Relaxed structures: Pm-3m MgAu(111) on P-3m1 CaI2(0001)

1 cell of MgAu(111) on 1 of CaI2(0001), with [1-10] along [11-20]; the film is strained by −2.8% and −2.8% in the plane and +2.3% along its normal. The learned potential PET-MAD placed the film on the substrate, for up to three pairs of terminations. DFT then relaxed up to 6 Å on each side of the interface, with the rest of the substrate held and the rest of the film rigid, and the same atoms of each slab alone.

The interface (7 Au, 3 Ca, 6 I and 7 Mg atoms), relaxed in r2SCAN+rVV10:
23
Lattice="4.4726 0 0 -2.2363 3.8734 0 0 0 46.08" pbc="T T F"
I 2.234 1.289 6.799
Ca 2.233 3.868 8.565
I -0.001 2.583 10.342
I 2.236 1.291 13.807
Ca 0 0 15.586
I 0 2.582 17.365
I 2.298 1.255 20.661
Ca -2.172 3.837 22.414
I 0.068 2.544 24.178
Au -1.314 3.351 27.202
Mg 3.163 0.766 27.785
Au 0.917 2.063 28.78
Mg -1.305 3.346 29.857
Au 3.184 0.754 30.734
Mg 0.943 2.048 31.685
Au -1.313 3.351 32.676
Mg 3.16 0.769 33.636
Au 0.922 2.059 34.598
Mg -1.312 3.35 35.553
Au 3.158 0.767 36.483
Mg 0.922 2.059 37.502
Au -1.312 3.35 38.426
Mg 3.159 0.768 39.358

The strained slab of Pm-3m MgAu(111) alone (7 Au and 7 Mg atoms), relaxed in r2SCAN+rVV10:
14
Lattice="4.4726 0 0 -2.2363 3.8734 0 0 0 25.6" pbc="T T F"
Au -1.289 3.333 6.75
Mg 3.181 0.752 7.272
Au 0.928 2.052 8.311
Mg -1.288 3.332 9.395
Au 3.207 0.737 10.254
Mg 0.96 2.034 11.216
Au -1.297 3.336 12.206
Mg 3.176 0.754 13.166
Au 0.939 2.044 14.128
Mg -1.295 3.336 15.083
Au 3.175 0.753 16.012
Mg 0.939 2.044 17.032
Au -1.295 3.336 17.956
Mg 3.175 0.754 18.887

The interface (7 Au, 3 Ca, 6 I and 7 Mg atoms), relaxed in r2SCAN+rVV10:
23
Lattice="4.4726 0 0 -2.2363 3.8734 0 0 0 46.08" pbc="T T F"
I 2.234 1.289 6.748
Ca 2.233 3.868 8.514
I -0.001 2.583 10.291
I 2.236 1.291 13.755
Ca 0 0 15.534
I 0 2.582 17.314
I 2.205 1.286 20.596
Ca 2.2 3.871 22.34
I -0.037 2.579 24.109
Mg -0.092 2.573 27.258
Au 4.359 0.003 28.152
Mg 2.141 1.284 29.058
Au -0.073 2.562 30.109
Mg 2.161 3.854 31.017
Au 2.154 1.276 31.905
Mg -0.05 2.549 32.942
Au 2.186 3.84 33.903
Mg 2.186 1.258 34.865
Au -0.052 2.548 35.816
Mg 2.186 3.84 36.722
Au 2.186 1.257 37.767
Mg -0.049 2.548 38.745
Au 2.188 3.838 39.397

The strained slab of Pm-3m MgAu(111) alone (7 Au and 7 Mg atoms), relaxed in r2SCAN+rVV10:
14
Lattice="4.4726 0 0 -2.2363 3.8734 0 0 0 25.6" pbc="T T F"
Mg -0.124 2.588 6.719
Au 4.32 0.021 7.651
Mg 2.105 1.3 8.558
Au -0.108 2.578 9.599
Mg 2.123 3.872 10.507
Au 2.114 1.295 11.416
Mg -0.093 2.568 12.436
Au 2.144 3.859 13.396
Mg 2.144 1.277 14.358
Au -0.094 2.568 15.309
Mg 2.143 3.859 16.216
Au 2.144 1.277 17.26
Mg -0.091 2.567 18.238
Au 2.145 3.857 18.89
